Relaxed structures from a DFT study of the gas-phase reaction MoOCl4 + C6H5OH → Mo(OC6H5)(OH)Cl4; second reactant: a molecular model of a phenolic hydroxyl, surface modeled: an oxidised carbon mask, or a resist

They can include metastable forms and fragments. Learned potentials proposed many of the starting structures.

A free molecule (6 C, 4 Cl, 6 H, 1 Mo and 2 O atoms, singlet), relaxed in ωB97X-D3(BJ):
19
pbc="F F F"
Mo -0.03 -0.09 2.585
Cl 1.111 1.853 2.194
Cl 1.507 -1.658 1.912
Cl -1.651 1.432 3.411
Cl 1.075 -0.171 4.584
O -1.336 -1.24 3.139
H -2.076 -0.987 3.711
O -0.507 -0.052 0.84
C -0.174 0.015 -0.475
C 1.14 0.294 -0.863
H 1.91 0.459 -0.11
C 1.429 0.35 -2.227
H 2.452 0.564 -2.549
C 0.427 0.134 -3.174
H 0.665 0.181 -4.24
C -0.883 -0.144 -2.764
H -1.666 -0.313 -3.507
C -1.192 -0.208 -1.41
H -2.203 -0.422 -1.058
